Relaxed surfaces of Cd4STe3 (R3m)

Miller indices refer to the conventional cell with roughly a = 4.5 Å, c = 44.0 Å. A slab's termination, or an adsorbate's site, needn't be the most stable one. Unless it was free, the lattice is the bulk crystal's, which may come from another functional.

A (11-20) slab (20 Cd, 5 S and 15 Te atoms), relaxed in r2SCAN+rVV10:
40
Lattice="7.7756 0 0 2.5919 14.6903 0 0 0 23.3585" pbc="T T F"
Te 5.119 9.867 6.778
Te 7.728 13.74 6.823
Te 2.514 5.949 6.868
S 7.87 2.521 7.521
Cd 4.843 7.238 7.594
Cd 7.465 11.089 7.6
Cd 7.502 0.095 7.729
Cd 2.35 3.45 8.05
Cd 1.389 6.916 9.248
Cd 4.046 10.671 9.241
Cd 6.676 14.56 9.299
Te 6.509 5.988 9.413
Te 9.152 9.758 9.356
Te 4.067 13.498 9.419
S 4.03 2.416 9.618
Cd 6.548 3.159 9.573
S 7.895 2.423 11.679
Cd 2.649 3.123 11.679
Te 2.571 5.981 11.679
Cd 5.213 6.995 11.679
Te 5.232 9.808 11.679
Cd 7.902 10.738 11.679
Te 7.898 13.577 11.679
Cd 2.766 14.553 11.679
S 4.03 2.416 13.74
Cd 6.548 3.159 13.785
Te 6.509 5.988 13.946
Te 4.067 13.498 13.94
Te 9.152 9.758 14.003
Cd 1.389 6.916 14.111
Cd 4.046 10.671 14.118
Cd 6.676 14.56 14.06
Cd 2.35 3.45 15.309
Cd 7.502 0.095 15.629
S 7.87 2.521 15.837
Cd 4.843 7.238 15.764
Cd 7.465 11.089 15.759
Te 2.514 5.949 16.491
Te 7.728 13.74 16.536
Te 5.119 9.867 16.58

A (1 0 -1 16) slab (20 Cd, 5 S and 15 Te atoms), relaxed in r2SCAN+rVV10 with the first 8 atoms held:
40
Lattice="4.4893 0 0 0 25.4116 0 0 0 23.8031" pbc="T T F"
Cd 0 6.349 11.685
Te 2.245 4.69 11.784
Cd 0 25.307 11.827
S 2.245 10.985 11.867
Te 2.245 23.649 11.925
Cd 0 18.854 11.968
Cd 0 12.395 12.118
Te 2.245 17.199 12.062
Te 2.245 23.387 7.003
Te 2.245 16.946 7.107
Te 2.245 10.534 7.229
S 2.245 5.103 7.62
Cd 0 24.772 7.778
Cd 0 18.311 7.905
Cd 0 11.909 8.019
Cd 0 6.094 8.215
Cd 2.245 3.247 9.321
Te 0 1.535 9.471
Cd 2.245 22.139 9.51
Cd 2.245 15.719 9.629
Te 0 20.433 9.668
S 0 8.048 9.812
Cd 2.245 9.394 9.802
Te 0 14.009 9.806
Te 0 7.969 13.997
Te 0 1.589 14.074
Cd 2.245 9.666 14.072
S 0 14.042 14.075
Cd 2.245 15.36 14.232
Cd 2.245 3.293 14.269
Te 0 20.368 14.349
Cd 2.245 22.095 14.38
Cd 0 12.265 15.816
Cd 0 17.926 15.753
Cd 0 5.953 15.863
Cd 0 24.919 15.879
S 2.245 16.868 16.253
Te 2.245 10.924 16.601
Te 2.245 4.617 16.729
Te 2.245 23.59 16.749

A (11-23) slab (20 Cd, 5 S and 15 Te atoms), relaxed in r2SCAN+rVV10 with the first 16 atoms held:
40
Lattice="7.7756 0 0 -1.2959 14.8608 0 0 0 25.0503" pbc="T T F"
S 3.888 1.492 10.529
Cd 6.48 2.095 10.621
Te 6.48 4.886 11.048
Cd 1.296 5.907 11.204
Te 1.296 8.683 11.628
Cd 3.888 9.709 11.785
Te 3.888 12.484 12.209
Cd 6.48 13.511 12.366
S 0 1.153 12.748
Cd 2.592 1.756 12.84
Te 2.592 4.547 13.266
Cd 5.184 5.568 13.423
Te 5.184 8.344 13.847
Cd 0 9.37 14.003
Te 0 12.145 14.427
Cd 2.592 13.172 14.584
Te 1.256 9.236 6.809
Te 3.781 13.368 7.447
Cd 3.353 10.633 7.704
Cd 6.184 14.104 8.509
S 0.012 1.71 8.551
Te 2.306 5.43 8.593
Cd 2.173 2.755 9.186
Cd 0.184 9.805 9.209
Te 5.186 9.139 9.354
Cd 4.695 6.408 9.482
Cd 2.622 13.836 9.941
Te 0.089 12.613 10.075
S 3.883 0.871 14.859
Cd 6.441 1.503 14.874
Te 6.74 4.307 15.394
Cd 1.618 5.576 15.729
Cd 3.484 9.469 15.74
Cd 5.994 13.053 16.293
Te 1.12 8.197 16.379
Cd 2.042 1.531 16.455
S 7.602 0.574 16.919
Cd 4.683 4.105 17.011
Te 3.605 11.95 16.958
Te 2.277 3.868 18.011

A (1 0 -1 10) slab (16 Cd, 4 S and 12 Te atoms), relaxed in r2SCAN+rVV10 with the first 13 atoms held:
32
Lattice="4.4893 0 0 0 19.5896 0 0 0 25.031" pbc="T T F"
Cd 2.245 15.853 10.438
Cd 0 5.79 10.674
Te 0 0.94 11.496
Te 2.245 10.479 11.722
Cd 2.245 2.577 11.78
Cd 0 12.112 12.01
S 0 7.048 13.021
Te 2.245 16.789 13.068
Cd 0 18.425 13.353
Cd 2.245 8.362 13.589
Te 2.245 3.512 14.412
Te 0 13.051 14.638
Cd 0 5.149 14.696
Te 2.245 11.247 7.024
S 0 2.076 7.665
Cd 0 12.376 8.06
Cd 2.245 2.896 8.363
Te 2.245 17.743 8.402
Te 0 7.61 8.605
Cd 0 19.348 8.766
Cd 2.245 9.197 8.992
Te 0 14.184 10.187
S 2.245 4.563 10.339
Cd 2.245 14.746 15.035
Cd 0 10.521 15.62
Cd 2.245 1.181 15.731
S 2.245 9.376 16.003
Te 0 19.285 16.211
Cd 2.245 7.13 17.114
Cd 0 16.759 17.344
Te 0 5.671 17.543
Te 2.245 15.301 17.832
